Relaxed structures: amorphous Ga54In26Zn20 oxide

A learned potential made each cell by melting and quenching, and DFT then relaxed it at 0 K.

A cell of the glass, with its volume free (Ga23In11O59Zn8), relaxed in r2SCAN+rVV10:
101
Lattice="10.7363 0 0 0 10.7363 0 0 0 10.7363" pbc="T T T"
O 6 4.549 0.073
Ga 9.578 7.466 0.081
O 9.296 3.902 0.158
O 3.104 9.746 0.28
O 0.096 1.201 0.363
O 9.822 9.242 0.439
O 5.089 7.405 0.697
Ga 2.986 3.587 0.76
In 4.696 0.297 0.85
Ga 3.367 8.019 0.871
O 1.216 3.374 1.014
O 10.667 6.265 1.135
O 7.385 2.201 1.513
O 4.138 2.294 1.476
O 3.556 5.159 1.537
Ga 8.336 9.814 1.487
Ga 6.481 3.784 1.636
O 6.556 10.315 1.746
Zn 6.615 7.023 1.765
Ga 9.514 4.659 1.982
O 7.685 5.168 2.177
In 0.73 1.65 2.309
O 8.137 8.058 2.307
O 2.311 7.88 2.391
O 9.247 0.222 2.729
O 4.135 10.251 2.711
Ga 0.711 6.849 2.848
O 9.842 2.965 2.86
Ga 8.386 1.861 3.039
Ga 4.072 2.789 3.32
O 5.778 3.599 3.273
O 1.093 10.534 3.298
Zn 3.516 5.678 3.395
Ga 2.601 9.53 3.362
O 2.227 2.322 3.546
O 10.066 5.578 3.546
O 5.248 6.655 3.451
O 10.541 8.195 3.725
In 5.929 10.68 3.702
Zn 6.507 5.232 4.017
Ga 8.788 7.564 4.013
Ga 10.204 10.053 4.163
O 1.692 6.012 4.307
O 7.337 1.408 4.477
O 3.655 4.139 4.647
O 4.649 1.526 4.653
Zn 5.121 7.831 4.917
O 8.596 9.276 4.853
O 7.652 6.471 4.995
O 3.255 8.967 5.01
Ga 0.036 4.81 5.137
O 5.96 9.524 5.427
In 2.614 2.331 5.591
Ga 6.126 2.317 5.591
O 10.62 0.535 5.675
O 9.15 3.693 5.653
In 2.182 7.356 5.823
O 6.417 4.119 5.962
O 1.003 3.584 6.245
Zn 4.607 4.888 6.172
Ga 8.2 5.192 6.273
O 10.044 6.055 6.349
O 4.289 6.775 6.349
Ga 7.691 9.605 6.422
O 0.616 8.56 6.489
O 2.545 0.577 6.748
In 9.577 2.023 6.797
In 4.381 10.229 6.792
Ga 0.969 10.336 6.867
O 8.121 0.548 7.077
O 5.47 1.425 7.13
O 3.555 3.503 7.265
Ga 10.144 7.505 7.489
O 2.085 6.173 7.607
O 8.536 8.414 7.606
Ga 1.939 4.337 7.735
O 7.748 5.741 7.938
O 3.231 8.861 7.936
O 6.136 9.408 7.976
Ga 3.626 7.079 8.258
In 6.807 0.572 8.688
In 6.886 7.571 8.673
O 0.585 10.201 8.695
In 4.933 2.884 8.81
O 9.918 1.929 8.854
O 5.172 6.338 8.906
O 7.086 2.832 9.025
O 0.849 4.26 9.175
O 10.528 7.151 9.251
Zn 2.249 9.652 9.388
O 4.978 0.969 9.695
In 7.776 4.797 9.711
O 3.58 4.118 9.821
Ga 10.049 0.015 9.907
Zn 1.116 5.971 10.054
Ga 0.13 2.922 10.221
O 2.811 6.919 10.153
O 8.185 0.159 10.253
Zn 8.249 2.108 10.535
O 7.842 6.887 10.467
Ga 4.509 5.729 10.633

A cell of the glass, with its volume free (Ga23In11O59Zn8), relaxed in r2SCAN+rVV10:
101
Lattice="10.6726 0 0 0 10.6726 0 0 0 10.6726" pbc="T T T"
O 0.279 8.018 0.001
In 4.396 2.931 0.207
O 8.642 5.807 0.194
O 3.173 6.985 0.216
O 5.57 9.514 0.4
O 8.033 0.91 0.584
In 7.574 3.991 0.578
O 0.893 5.068 1.015
O 3.539 0.992 1.123
O 6.122 2.724 1.312
Ga 5.393 7.837 1.254
Ga 7.672 9.858 1.283
O 0.661 1.867 1.433
Ga 2.535 5.849 1.524
O 9.151 3.101 1.637
O 3.595 4.327 1.649
O 9.589 9.956 1.645
Ga 8.095 6.65 1.726
Ga 9.562 1.215 1.797
Ga 0.225 3.659 2.03
O 7.112 8.191 2.086
O 6.897 5.291 2.189
In 0.249 8.48 2.188
O 4.51 7.009 2.647
O 1.901 9.72 2.726
O 6.989 0.202 2.887
Ga 3.445 0.44 2.897
Ga 6.318 1.958 2.939
O 9.537 6.998 2.866
O 1.744 6.887 2.975
Ga 3.391 3.457 3.304
O 4.497 1.976 3.436
Ga 5.591 5.676 3.436
O 1.561 3.658 3.543
O 4.542 9.742 3.539
O 10.062 1.129 3.676
O 9.906 4.39 3.788
In 3.147 8.219 3.956
O 2.295 1.066 4.248
Ga 0.759 10.572 4.199
O 7.216 2.778 4.299
O 4.304 4.702 4.324
Ga 6.202 10.006 4.323
In 0.418 5.951 4.354
Zn 8.713 7.939 4.408
O 10.393 9.046 4.403
Zn 8.104 4.486 4.498
O 6.913 6.008 4.722
In 0.049 2.689 4.855
O 7.216 8.757 5.251
O 2.06 9.192 5.595
O 6.234 0.541 5.737
O 4.231 7.72 5.679
O 9.79 6.86 5.843
O 1.731 5.515 5.943
Ga 7.534 1.962 5.969
O 0.698 0.982 6.117
Ga 2.583 1.136 6.075
O 9.064 3.196 6.072
Zn 3.613 4.7 6.119
In 6.029 6.981 6.333
Zn 0.334 8.627 6.318
O 2.957 2.863 6.698
Ga 3.368 8.769 7.023
Zn 7.871 9.65 6.951
O 3.703 0.047 7.056
O 6.212 2.549 7.232
O 8.516 0.853 7.328
O 5.063 5.336 7.301
Ga 5.328 0.842 7.473
O 7.84 5.235 7.535
Ga 8.931 6.856 7.544
Ga 1.385 6.18 7.615
Zn 10.415 0.988 7.776
O 7.302 7.755 7.766
O 9.702 8.699 7.812
O 1.852 7.927 7.928
In 9.393 3.935 8.019
Ga 6.373 4.165 8.149
O 0.385 2.832 8.307
Ga 2.15 3.343 8.314
O 6.456 10.196 8.296
O 10.376 5.879 8.443
O 4.6 8.117 8.362
O 2.526 5.136 8.627
In 7.493 1.107 9.326
O 7.904 3.184 9.293
In 4.369 6.149 9.276
Ga 6.375 8.522 9.285
O 10.562 0.176 9.509
O 5.211 1.345 9.459
Ga 9.809 9.177 9.674
O 2.693 2.491 9.788
O 5.471 4.373 9.778
O 2.721 10.058 9.801
Zn 2.117 8.268 9.887
O 8.051 9.032 10.191
O 5.985 7.009 10.388
Ga 4.338 10.664 10.404
Zn 10.481 6.064 10.464
In 1.552 0.947 10.562

A cell of the glass, with its volume free (Ga23In11O59Zn8), relaxed in r2SCAN+rVV10:
101
Lattice="10.993 0 0 0 10.993 0 0 0 10.993" pbc="T T T"
O 3.789 6.078 0.101
O 3.683 3.053 0.341
Zn 0.592 5.648 0.295
O 7.201 6.222 0.306
In 7.887 1.343 0.39
Ga 3.979 9.233 0.449
In 1.464 0.301 0.496
O 8.471 10.369 0.552
O 9.698 5.133 0.937
O 3.733 0.078 0.98
In 7.525 8.556 0.957
O 0.477 9.673 1.118
O 1.277 7.217 1.216
O 1.131 1.816 1.835
O 8.865 2.444 1.77
Ga 2.572 2.984 1.802
In 10.654 3.375 1.809
Ga 8.217 5.728 1.877
O 6.402 1.244 2.005
In 3.06 6.401 2.094
O 3.504 8.546 2.14
O 8.627 7.455 2.317
Ga 4.664 0.743 2.448
O 2.034 4.61 2.423
O 6.21 9.294 2.353
In 1.192 8.731 2.917
O 3.685 2.194 3.028
O 7.389 4.728 3.132
O 4.9 6.38 3.119
In 7.371 2.692 3.206
Ga 5.05 8.236 3.289
Zn 6.965 10.69 3.528
O 10.861 3.919 3.851
O 10.543 9.511 3.937
O 1.722 6.832 3.982
Zn 9.167 8.128 4.009
O 5.116 0.097 4.056
Ga 1.402 4.97 4.263
Zn 5.855 5.16 4.305
O 8.201 1.209 4.448
O 2.282 9.639 4.589
O 5.769 3.088 4.735
O 8.07 9.631 4.678
Ga 9.662 10.941 4.783
Ga 3.956 2.539 4.85
O 0.171 1.132 5.002
O 5.143 8.606 5.049
O 2.756 3.911 5.207
O 9.176 6.69 5.278
Ga 1.703 0.188 5.442
Zn 2.119 7.971 5.709
Ga 4.549 10.357 5.659
O 3.356 1.029 5.813
In 10.651 3.049 5.788
Zn 7.091 2.127 6.002
O 0.589 5.023 6.146
O 6.2 5.849 6.059
O 6.203 0.088 6.531
Ga 7.796 6.553 6.504
Ga 7.653 9.902 6.469
Ga 10.49 6.433 6.609
O 8.81 2.781 6.698
O 3.042 6.602 6.68
O 9.425 10.482 6.722
In 4.886 7.399 6.774
O 0.41 8 6.783
Zn 2.498 4.831 6.968
O 7.219 8.254 7.118
O 3.861 9.357 7.101
O 1.262 10.71 7.19
Ga 10.848 9.582 7.506
O 6.188 2.46 7.691
O 9.069 6.063 7.787
O 0.104 2.87 8.002
Ga 6.093 0.725 8.383
Ga 9.332 2.617 8.482
In 2.798 10.441 8.518
O 2.662 4.007 8.705
O 5.636 7.133 8.723
O 7.356 10.345 8.779
Ga 6.736 8.572 8.992
O 4.583 0.138 9.217
Ga 6.626 3.464 9.169
Ga 1.316 2.884 9.359
O 10.756 9.631 9.369
O 8.383 3.935 9.459
O 1.998 1.185 9.729
O 9.215 1.185 9.66
O 5.427 4.694 9.662
Ga 9.044 10.23 9.782
In 8.99 6.07 9.891
O 10.969 6.864 9.903
O 8.322 8.216 9.927
O 6.313 1.876 10.168
Ga 3.67 4.469 10.153
O 2.48 9.228 10.268
Ga 5.525 6.469 10.459
Zn 4.374 1.459 10.568
Ga 0.736 8.387 10.698
O 5.57 8.508 10.819
O 0.885 3.772 10.947
